Relaxed point defects in YHf3N4 (C2/m)

Each is one defect in a periodic cell, named by the atoms that it adds and removes. Nearby atoms may have rearranged, and its site needn't be the most stable one. Unless it was free, the lattice is the bulk crystal's, which may come from another functional.

One N vacancy (Hf27N35Y9), relaxed in r2SCAN:
71
Lattice="0 -9.7451 0 -6.3912 4.8726 5.5641 -9.8217 0 -5.5503" pbc="T T T"
Y -9.816 -6.516 -5.535
Y -9.816 -3.229 -5.535
Hf -7.394 -4.873 -4.148
N -8.816 -6.472 -3.394
N -8.816 -3.273 -3.394
Hf -10.328 -8.1 -2.755
Hf -10.302 -4.873 -2.775
Hf -10.328 -1.645 -2.755
Hf -4.958 0 -2.79
N -6.402 -4.873 -2.156
N -6.394 -8.104 -2.147
N -11.821 -6.485 -2.146
N -11.821 -3.26 -2.146
N -6.394 -1.641 -2.147
N -11.846 0 -2.133
Hf -7.85 -6.522 -1.406
Hf -13.264 -4.873 -1.354
Hf -7.85 -3.223 -1.406
Hf -13.238 -1.621 -1.388
Hf -7.83 0 -1.387
Hf -13.238 1.621 -1.388
N -3.825 -6.488 -0.753
N -3.825 -3.257 -0.753
N -14.632 -3.243 -0.759
N -3.825 0 -0.753
N -14.632 3.243 -0.759
N -9.214 -4.873 -0.743
N -9.23 -1.639 -0.721
N -14.652 0 -0.743
N -9.23 1.639 -0.721
Y -5.406 -8.122 -0.004
Y -5.409 -4.873 0.001
Y -10.81 -3.248 0.007
Y -5.406 -1.623 -0.004
Y -10.796 0 -0.013
Y -0.012 0 0.007
Y -10.81 3.248 0.007
N -1.603 -8.111 0.742
N -12.369 -4.873 0.744
N -1.577 -4.873 0.749
N -1.603 -1.634 0.742
N -6.983 -6.494 0.762
N -6.983 -3.251 0.762
N -12.378 -1.615 0.76
N -6.979 0 0.76
N -12.378 1.615 0.76
Hf -2.963 -6.505 1.406
Hf -8.373 -4.873 1.407
Hf -13.753 -3.214 1.394
Hf -2.963 -3.24 1.406
Hf -8.363 -1.621 1.382
Hf -2.935 0 1.412
Hf -8.363 1.621 1.382
Hf -13.753 3.214 1.394
N -4.401 -4.873 2.158
N -9.803 -3.25 2.168
N -4.404 -1.617 2.158
N -9.799 0 2.17
N -4.404 1.617 2.158
N -9.803 3.25 2.168
Hf -5.898 -6.486 2.801
Hf -5.898 -3.259 2.801
Hf -11.308 -1.642 2.782
Hf -5.894 0 2.786
Hf -11.308 1.642 2.782
N -7.393 -4.873 3.417
N -7.395 -1.617 3.409
N -7.395 1.617 3.409
Hf -8.824 -3.252 4.176
Hf -8.832 0 4.17
Hf -8.824 3.252 4.176
